Relaxed structures from a DFT study of gaseous SiOF; name: fluorooxosilicon

They can include metastable forms and fragments. An ion may have rearranged or come apart. Learned potentials proposed many of the starting structures.

The neutral form of SiOF (1 F, 1 O and 1 Si atoms, doublet), relaxed in ωB97X-D3(BJ):
3
pbc="F F F"
Si -0.365 -0.164 -0.238
O -0.741 0.616 1.012
F 1.106 -0.452 -0.775

The cation of SiOF (1 F, 1 O and 1 Si atoms, charge +1, singlet), relaxed in ωB97X-D3(BJ):
3
pbc="F F F"
Si -0.008 0.005 0.008
O -0.984 0.588 0.965
F 0.992 -0.593 -0.973

The anion of SiOF (1 F, 1 O and 1 Si atoms, charge -1, singlet), relaxed in ωB97X-D3(BJ):
3
pbc="F F F"
Si -0.494 -0.216 -0.303
O -0.645 0.6 1.007
F 1.139 -0.384 -0.704
